Relaxed surfaces of ZrGa2Ge (I-4m2)

Miller indices refer to the conventional cell with roughly a = 3.9 Å, c = 9.1 Å. A slab's termination, or an adsorbate's site, needn't be the most stable one. Unless it was free, the lattice is the bulk crystal's, which may come from another functional.

A (112) slab (14 Ga, 7 Ge and 7 Zr atoms), relaxed in r2SCAN:
28
Lattice="5.2408 0 0 0 5.5771 0 0 0 29.1663" pbc="T T F"
Ga 4.816 2.766 7.096
Ga 2.407 1.448 7.364
Ge 2.459 4.266 7.392
Zr 5.045 5.554 7.605
Ga 3.308 5.572 9.697
Ge 0.999 1.464 9.773
Ga 0.984 4.16 9.79
Zr 3.666 2.783 9.898
Ga 4.836 1.357 12.18
Ga 2.128 2.765 12.167
Ge 4.84 4.189 12.193
Zr 2.233 5.554 12.253
Ge 3.41 1.39 14.583
Zr 0.79 2.769 14.583
Ga 3.41 4.146 14.583
Ga 0.79 5.554 14.583
Zr 4.587 5.554 16.913
Ga 1.984 1.357 16.986
Ga 4.692 2.765 16.999
Ge 1.98 4.189 16.974
Zr 3.154 2.783 19.268
Ge 0.58 1.464 19.393
Ga 0.595 4.16 19.376
Ga 3.511 5.572 19.47
Zr 1.775 5.554 21.562
Ga 4.413 1.448 21.802
Ge 4.361 4.266 21.774
Ga 2.004 2.766 22.07

A (101) slab (8 Ga, 4 Ge and 4 Zr atoms), relaxed in r2SCAN with the first 6 atoms held:
16
Lattice="3.9436 0 0 -1.9718 4.8557 0 0 0 28.5143" pbc="T T F"
Zr 1.972 1.653 12.005
Ga 0 3.68 12.906
Ga 0 0.852 13.807
Ge 1.972 2.88 14.708
Zr 1.972 0.051 15.609
Ga 0 2.079 16.51
Ge 0 1.074 7.562
Zr 1.972 3.096 8.504
Ga 1.972 0.226 9.075
Ga 0 2.021 10.092
Ge 1.972 4.394 11.124
Ga 1.972 4.183 17.434
Ge 1.972 1.341 18.241
Zr 0 3.362 19.192
Ga 0 0.301 20.243
Ga 1.972 1.759 20.813

A (001) slab (8 Ga, 4 Ge and 4 Zr atoms), relaxed in r2SCAN with the first 8 atoms held:
16
Lattice="3.9436 0 0 0 3.9436 0 0 0 30.5307" pbc="T T F"
Ga 0 0 11.937
Zr 1.972 1.972 11.937
Ga 1.972 0 14.156
Ge 0 1.972 14.156
Zr 0 0 16.375
Ga 1.972 1.972 16.375
Ge 1.972 0 18.593
Ga 0 1.972 18.593
Ga 1.972 1.972 7.022
Zr 0 0 7.545
Ge 1.972 0 9.649
Ga 0 1.972 9.655
Zr 1.972 1.972 20.758
Ga 0 0 21.188
Ga 1.972 0 23.1
Ge 0 1.972 23.32

A (112) slab (8 Ga, 4 Ge and 4 Zr atoms), relaxed in RPBE:
16
Lattice="5.3151 0 0 0 5.6793 0 0 0 22.2013" pbc="T T F"
Ga 0.198 2.782 7.225
Ga 2.623 1.384 7.411
Ge 2.579 4.394 7.472
Zr 5.208 5.625 7.695
Zr 3.797 2.834 9.798
Ge 1.07 1.467 9.882
Ga 1.079 4.241 9.926
Ga 3.517 5.671 9.885
Ga 5 1.402 12.275
Ga 2.562 2.831 12.316
Ge 5.008 4.307 12.319
Zr 2.282 5.674 12.403
Zr 0.871 2.785 14.506
Ge 3.499 1.554 14.729
Ga 3.456 4.224 14.791
Ga 0.566 5.621 14.976
